Relaxed structures from a DFT study of Rh on Si's site in SiGe (F-43m)

They can include metastable forms and reference structures, such as a clean host or a free molecule. Learned potentials proposed many of the starting structures, and made any amorphous part.

A periodic cell (Ge128RhSi127, net moment 1 μB), relaxed in r2SCAN:
256
Lattice="-11.0935 11.0935 11.0935 11.0935 -11.0935 11.0935 11.0935 11.0935 -11.0935" pbc="T T T"
Ge 11.091 11.09 -8.318
Si 6.935 9.703 -6.932
Si 12.478 9.701 -6.935
Si 9.704 12.48 -6.931
Ge 11.091 8.311 -5.55
Ge 5.545 8.322 -5.543
Ge 8.315 11.092 -5.542
Ge 5.547 13.869 -5.547
Si 4.159 4.163 -4.157
Si 9.707 4.159 -4.158
Si 15.259 4.16 -4.153
Si 6.933 6.934 -4.16
Si 12.478 6.929 -4.16
Si 4.156 9.712 -4.156
Si 9.705 9.703 -4.162
Si 6.925 12.483 -4.152
Ge 2.773 2.774 -2.772
Ge 8.318 2.775 -2.772
Ge 13.868 2.773 -2.77
Ge 11.091 5.547 -2.772
Ge 5.543 5.553 -2.77
Ge 2.768 8.336 -2.763
Ge 8.316 8.322 -2.772
Ge 13.865 8.318 -2.774
Ge 5.532 11.096 -2.759
Ge 11.093 11.091 -2.776
Ge 5.546 16.637 -2.773
Ge 2.774 19.405 -2.769
Si 9.703 1.386 -1.386
Si 15.255 1.387 -1.384
Si 1.388 4.163 -1.384
Si 6.93 4.163 -1.386
Si 12.479 4.16 -1.385
Si 4.155 6.944 -1.382
Si 9.704 6.935 -1.386
Si 15.251 6.933 -1.384
Si 1.371 9.733 -1.372
Si 6.929 9.712 -1.383
Si 12.478 9.706 -1.388
Si 4.138 12.495 -1.364
Si 4.153 18.009 -1.38
Si 1.388 20.794 -1.385
Ge 13.867 0 0.001
Ge 19.417 -0.003 0.004
Ge 0.005 2.776 0.006
Ge 5.545 2.774 0
Ge 11.09 2.774 0
Ge 16.642 2.773 0.002
Ge 13.865 5.546 0.001
Ge 2.771 5.553 0.002
Ge 8.315 5.552 0
Ge 5.536 8.336 0.005
Ge 11.093 8.32 0
Ge 8.321 11.096 0.001
Ge 5.549 13.869 0.005
Ge 2.764 16.613 0.009
Ge 0.001 19.406 0.002
Ge 2.717 11.141 0.056
Si 9.705 -1.387 1.386
Si 15.254 -1.387 1.388
Si 1.386 1.385 1.387
Si 6.93 1.386 1.385
Si 12.48 1.388 1.387
Si 18.029 1.386 1.388
Si -1.385 4.163 1.389
Si 4.158 4.163 1.385
Si 9.703 4.162 1.387
Si 15.256 4.162 1.387
Si 1.386 6.943 1.387
Si 6.927 6.942 1.389
Si 12.48 6.933 1.387
Si -1.373 9.733 1.372
Si 4.145 9.733 1.402
Si 9.707 9.708 1.386
Si 6.935 12.48 1.39
Rh 1.386 12.594 1.387
Si 4.155 15.231 1.401
Si 1.386 18.015 1.387
Si -1.386 20.794 1.389
Ge 0.055 11.141 2.718
Ge 13.866 -2.773 2.773
Ge 5.542 -0.003 2.77
Ge 11.092 0 2.773
Ge 16.643 -0.002 2.774
Ge -2.772 2.774 2.774
Ge 2.767 2.776 2.768
Ge 8.317 2.773 2.771
Ge 13.869 2.774 2.774
Ge 5.544 5.55 2.772
Ge 11.094 5.546 2.773
Ge 0.001 5.553 2.772
Ge -2.764 8.336 2.769
Ge 2.777 8.325 2.777
Ge 8.323 8.32 2.774
Ge 5.557 11.094 2.786
Ge 2.835 13.805 2.836
Ge 0.008 16.613 2.765
Ge 5.547 16.635 2.778
Ge -2.77 19.405 2.775
Ge 2.771 19.406 2.772
Si 4.148 1.384 4.149
Si 1.401 9.733 4.146
Si -1.365 12.495 4.138
Si 9.708 -4.161 4.159
Si 15.252 -4.158 4.162
Si 6.93 -1.389 4.156
Si 12.48 -1.385 4.159
Si 9.704 1.387 4.158
Si 15.256 1.386 4.16
Si -4.158 4.163 4.16
Si 1.384 4.163 4.158
Si 6.929 4.16 4.156
Si 12.481 4.16 4.159
Si -1.383 6.944 4.156
Si 4.161 6.935 4.161
Si 9.708 6.933 4.158
Si -4.157 9.712 4.157
Si 6.942 9.704 4.165
Si 4.22 12.473 4.22
Si 1.4 15.231 4.156
Si -1.38 18.01 4.153
Si 4.16 18.023 4.16
Ge 8.325 -5.545 5.549
Ge 5.545 -2.775 5.546
Ge 11.093 -2.773 5.543
Ge 2.769 -0.003 5.543
Ge 8.314 -0.001 5.54
Ge 13.866 0.003 5.546
Ge -0.001 2.774 5.545
Ge 5.528 2.775 5.529
Ge 11.091 2.773 5.544
Ge 2.771 5.55 5.545
Ge 8.317 5.549 5.542
Ge 13.868 5.547 5.546
Ge -2.771 5.553 5.544
Ge -5.544 8.322 5.546
Ge 0.004 8.336 5.537
Ge 5.548 8.321 5.548
Ge 11.094 8.318 5.548
Ge -2.76 11.096 5.533
Ge -5.548 13.869 5.548
Ge 0.004 13.869 5.55
Ge -2.773 16.637 5.546
Ge 2.778 16.634 5.548
Ge 13.866 -5.542 5.552
Ge 2.785 11.094 5.558
Ge 8.327 11.093 5.553
Ge 5.588 13.873 5.589
Si 9.71 -6.933 6.937
Si 6.933 -4.161 6.934
Si 12.477 -4.152 6.939
Si 4.155 -1.389 6.93
Si 9.701 -1.389 6.925
Si 1.385 1.386 6.931
Si 6.905 1.383 6.906
Si 12.476 1.386 6.931
Si -1.387 4.163 6.931
Si 4.155 4.16 6.93
Si 9.7 4.16 6.927
Si 15.252 4.159 6.932
Si -4.161 6.934 6.934
Si 1.388 6.942 6.928
Si 6.933 6.933 6.934
Si 12.481 6.929 6.934
Si -6.933 9.703 6.936
Si -1.384 9.712 6.93
Si 4.164 9.704 6.943
Si 9.711 9.704 6.937
Si -4.153 12.483 6.926
Si 1.389 12.48 6.936
Si 6.96 12.477 6.961
Ge 8.338 -8.319 8.339
Ge 5.549 -5.545 8.326
Ge 11.095 -5.544 8.322
Ge 8.318 -2.772 8.319
Ge 5.539 -0.001 8.314
Ge 11.08 0.001 8.309
Ge -2.773 2.775 8.319
Ge 2.77 2.773 8.318
Ge 8.278 2.779 8.278
Ge 13.862 2.775 8.318
Ge 5.541 5.549 8.318
Ge 11.088 5.541 8.32
Ge 0 5.552 8.315
Ge -2.773 8.322 8.317
Ge 2.773 8.32 8.324
Ge 8.32 8.318 8.321
Ge -5.542 11.092 8.315
Ge 0 11.096 8.322
Ge 5.552 11.093 8.327
Si 9.646 1.38 9.647
Si 9.718 -9.71 9.718
Si 6.936 -6.933 9.711
Si 9.705 -4.159 9.706
Si 6.924 -1.389 9.702
Si -1.386 1.386 9.704
Si 4.157 1.387 9.705
Si 12.466 4.137 9.712
Si -4.159 4.159 9.708
Si 1.386 4.162 9.703
Si 6.926 4.16 9.701
Si -1.386 6.935 9.705
Si 4.157 6.933 9.709
Si 9.706 6.929 9.707
Si -4.163 9.703 9.706
Si 1.385 9.708 9.708
Si 6.936 9.704 9.712
Si -6.931 12.48 9.704
Ge 11.03 2.712 11.032
Ge 8.321 -5.544 11.095
Ge 5.542 -2.773 11.093
Ge 11.089 -2.769 11.09
Ge 2.772 0 11.093
Ge 8.308 0.001 11.081
Ge -0.001 2.774 11.091
Ge 5.543 2.773 11.092
Ge -2.772 5.547 11.092
Ge 2.772 5.546 11.094
Ge 8.319 5.541 11.089
Ge -5.551 8.311 11.092
Ge 0 8.32 11.094
Ge 5.547 8.318 11.095
Ge -8.319 11.09 11.092
Ge -2.777 11.091 11.093
Si 6.939 -4.152 12.478
Si 4.158 -1.386 12.481
Si 1.386 1.388 12.48
Si 6.931 1.386 12.477
Si 9.711 4.137 12.467
Si -1.386 4.16 12.479
Si 4.158 4.16 12.481
Si -4.161 6.929 12.479
Si 1.386 6.933 12.48
Si 6.933 6.929 12.482
Si -6.936 9.701 12.479
Ge 5.551 -5.542 13.867
Ge 2.773 -2.773 13.867
Ge 0 0 13.868
Ge 5.545 0.003 13.866
Ge -2.771 2.773 13.869
Ge 2.773 2.774 13.87
Ge 8.317 2.775 13.863
Ge 0 5.546 13.866
Ge 5.545 5.547 13.869
Ge -2.775 8.318 13.866
Si 4.161 -4.158 15.253
Si 1.387 -1.387 15.255
Si -1.385 1.387 15.256
Si 4.159 1.386 15.257
Si -4.153 4.16 15.26
Si 1.386 4.162 15.257
Si 6.931 4.159 15.253
Ge 2.773 -0.002 16.643
Ge 0.002 2.773 16.643
Si 1.388 1.386 18.03
Ge 0.003 -0.003 19.418

A periodic cell (Ge128RhSi127, charge -1), relaxed in r2SCAN:
256
Lattice="-11.0935 11.0935 11.0935 11.0935 -11.0935 11.0935 11.0935 11.0935 -11.0935" pbc="T T T"
Si 9.709 9.707 -9.709
Ge 8.319 8.326 -8.32
Si 9.702 6.947 -6.927
Ge 8.321 5.549 -5.544
Ge 13.876 5.634 -5.459
Ge 11.092 8.332 -5.536
Ge 8.316 11.096 -5.547
Ge 5.545 13.87 -5.547
Si 6.932 6.932 -4.161
Si 9.702 9.714 -4.155
Si 6.925 12.477 -4.161
Si 9.702 4.166 -4.145
Si 15.255 4.173 -4.147
Si 12.477 6.991 -4.102
Ge 8.319 2.773 -2.767
Ge 13.866 2.776 -2.77
Ge 5.549 5.536 -2.777
Ge 11.092 5.558 -2.761
Ge 8.316 8.322 -2.771
Ge 5.535 11.09 -2.774
Ge 2.775 13.856 -2.77
Ge 8.298 13.869 -2.764
Ge 5.538 16.639 -2.772
Si 9.709 1.385 -1.386
Si 15.251 1.385 -1.386
Si 6.932 4.155 -1.384
Si 12.48 4.164 -1.383
Si 18.026 4.158 -1.381
Si 4.161 6.921 -1.399
Si 9.701 6.938 -1.379
Si 6.923 9.704 -1.389
Si 4.107 12.43 -1.376
Si 9.691 12.483 -1.382
Si 6.889 15.235 -1.368
Si 4.153 18.024 -1.381
Si 1.398 15.211 -1.344
Ge 2.633 10.967 -0.127
Ge 8.32 0 0
Ge 19.413 0 0
Ge 0.001 2.772 0
Ge 5.543 2.772 0.002
Ge 11.094 2.774 0.001
Ge 16.637 2.772 0.001
Ge 2.773 5.544 -0.003
Ge 8.316 5.547 0.003
Ge 13.866 5.552 0.004
Ge 5.534 8.32 -0.003
Ge 11.086 8.328 0.008
Ge 8.3 11.097 0.004
Ge 5.478 13.847 0.02
Ge 2.775 16.636 0.011
Ge 0.004 19.413 0.001
Ge 0.116 13.749 0.117
Si 4.107 9.719 1.337
Si 4.158 -1.386 1.385
Si 9.706 -1.388 1.386
Si 1.389 1.387 1.387
Si 6.932 1.387 1.387
Si 12.483 1.387 1.387
Si 18.026 1.387 1.387
Si -1.385 4.159 1.389
Si 4.158 4.16 1.389
Si 9.706 4.161 1.388
Si 15.257 4.166 1.388
Si 1.385 6.934 1.38
Si 6.924 6.933 1.384
Si 12.477 6.939 1.39
Si -1.328 9.742 1.378
Si 9.691 9.711 1.39
Rh 1.658 12.48 1.387
Si 6.9 12.48 1.387
Si -1.328 15.218 1.395
Si 4.106 15.241 1.437
Si 1.385 18.026 1.394
Ge 0.116 11.211 2.657
Ge 2.773 -2.771 2.777
Ge 0.001 0.001 2.774
Ge 5.543 0.001 2.772
Ge 11.094 0 2.773
Ge 16.637 0.002 2.772
Ge -2.774 2.774 2.774
Ge 2.773 2.774 2.779
Ge 8.32 2.774 2.774
Ge 13.867 2.779 2.774
Ge 0.004 5.548 2.773
Ge 5.545 5.546 2.777
Ge 11.087 5.553 2.775
Ge -2.739 8.343 2.759
Ge 2.775 8.324 2.763
Ge 8.298 8.329 2.776
Ge 5.478 11.113 2.754
Ge 11.085 11.091 2.776
Ge -2.752 13.873 2.779
Ge 8.3 13.863 2.77
Ge 5.534 16.64 2.777
Ge -0.001 16.654 2.797
Ge 2.633 13.993 2.901
Si 1.398 9.75 4.118
Si 6.889 9.725 4.142
Si -1.329 12.489 4.126
Si 4.107 12.53 4.149
Si 4.161 -4.147 4.173
Si 1.387 -1.383 4.164
Si 6.932 -1.382 4.158
Si 12.48 -1.391 4.157
Si 18.026 -1.385 4.155
Si -1.387 1.387 4.161
Si 4.163 1.388 4.167
Si 9.709 1.389 4.159
Si 15.251 1.389 4.16
Si -4.159 4.163 4.16
Si 1.384 4.16 4.166
Si 6.935 4.16 4.163
Si 12.477 4.165 4.16
Si -1.38 6.942 4.156
Si 4.153 6.936 4.155
Si 9.695 6.94 4.161
Si -4.137 9.713 4.154
Si 12.477 9.703 4.164
Si 9.691 12.477 4.156
Si -4.152 15.251 4.158
Si 6.923 15.256 4.163
Si 1.381 15.381 4.288
Ge 11.092 -2.784 5.535
Ge 16.643 -2.778 5.536
Ge 8.319 0 5.541
Ge 13.866 -0.003 5.544
Ge 11.097 2.772 5.548
Ge 2.776 5.547 5.549
Ge 13.869 5.548 5.547
Ge -2.771 5.554 5.545
Ge -5.534 8.326 5.541
Ge 0.011 8.347 5.52
Ge 5.538 8.322 5.545
Ge -2.74 11.108 5.525
Ge 2.775 11.104 5.543
Ge 8.298 11.091 5.538
Ge -5.539 13.863 5.543
Ge 5.535 13.87 5.547
Ge 5.549 -2.763 5.551
Ge 2.772 0.004 5.552
Ge -0.006 2.775 5.553
Ge 5.555 2.772 5.556
Ge 8.323 5.544 5.554
Ge 11.09 8.313 5.554
Ge -0.001 13.89 5.561
Si 6.932 -4.159 6.935
Si 12.477 -4.218 6.876
Si 4.162 -1.377 6.943
Si 9.702 -1.392 6.919
Si 15.255 -1.4 6.921
Si 1.384 1.39 6.94
Si 6.95 1.389 6.945
Si 12.479 1.38 6.934
Si -1.398 4.16 6.94
Si 4.165 4.161 6.938
Si 9.714 4.156 6.942
Si 15.247 4.155 6.936
Si -4.162 6.932 6.936
Si 1.386 6.946 6.921
Si 6.931 6.935 6.932
Si 12.48 6.921 6.946
Si -6.929 9.706 6.929
Si -1.38 9.711 6.925
Si 4.153 9.712 6.932
Si 9.695 9.706 6.927
Si -4.143 12.478 6.922
Si 1.385 12.487 6.933
Si 6.925 12.483 6.935
Ge 13.876 -2.86 8.233
Ge 11.092 -5.558 8.31
Ge 5.549 -5.542 8.331
Ge 8.321 -2.776 8.318
Ge -0.007 0.008 8.329
Ge 5.555 0.004 8.325
Ge 11.093 -0.024 8.306
Ge 2.776 2.775 8.324
Ge 8.354 2.759 8.342
Ge 5.56 5.541 8.326
Ge 11.104 5.52 8.347
Ge -0.004 5.554 8.313
Ge -8.318 8.319 8.319
Ge -2.771 8.322 8.314
Ge 2.776 8.318 8.32
Ge 8.323 8.313 8.323
Ge -5.538 11.095 8.312
Ge 0.004 11.094 8.32
Ge 5.545 11.09 8.321
Ge 11.087 11.092 8.314
Ge 8.316 13.864 8.32
Ge 2.775 -2.733 8.361
Si 12.474 -1.514 9.579
Si 9.706 -9.707 9.706
Si 12.48 -6.937 9.703
Si 4.162 -4.151 9.717
Si 9.702 -4.174 9.701
Si 1.381 -1.361 9.732
Si 6.942 -1.384 9.71
Si 4.167 1.391 9.712
Si 9.765 1.378 9.741
Si 1.384 4.163 9.704
Si 6.957 4.154 9.713
Si -1.398 6.927 9.707
Si 4.165 6.929 9.706
Si 9.714 6.925 9.711
Si -4.159 9.706 9.704
Si 1.384 9.701 9.707
Si 6.935 9.704 9.707
Si 12.477 9.707 9.702
Si -6.931 12.479 9.701
Ge 8.319 -5.553 11.094
Ge 5.555 -2.769 11.098
Ge 11.093 -2.787 11.07
Ge 2.778 0.012 11.106
Ge 8.341 -0.006 11.088
Ge -0.008 2.775 11.092
Ge 5.563 2.771 11.097
Ge -2.796 5.537 11.091
Ge 2.776 5.543 11.093
Ge 8.354 5.524 11.108
Ge -5.548 8.321 11.091
Ge -0.006 8.314 11.092
Ge 5.555 8.311 11.095
Ge -8.32 11.093 11.088
Ge 2.773 11.088 11.093
Si 6.95 -4.148 12.482
Si 4.167 -1.382 12.485
Si 1.382 1.387 12.48
Si 6.958 1.387 12.48
Si -1.402 4.156 12.477
Si 4.167 4.155 12.476
Si -4.169 6.934 12.484
Si 1.384 6.927 12.477
Si 6.95 6.921 12.479
Si 4.163 9.7 12.479
Ge 5.555 -5.538 13.866
Ge 2.776 -2.77 13.868
Ge 5.563 0.003 13.864
Ge 2.778 2.761 13.855
Ge -0.007 5.538 13.859
Ge 5.555 5.542 13.863
Ge -2.778 8.32 13.864
Ge 2.772 8.315 13.863
Si 4.167 1.382 15.249
Si 1.381 4.135 15.228
Si -1.392 6.929 15.246
Si 4.162 6.924 15.244
Si 4.165 -4.156 15.254
Ge 2.776 -0.001 16.637
Ge -0.007 2.765 16.632
Ge -2.778 5.545 16.639
Ge 2.775 5.507 16.6
Si 1.384 1.384 18.021
Si -1.392 4.153 18.022
Si 4.162 4.15 18.018
Ge 2.772 2.769 19.408
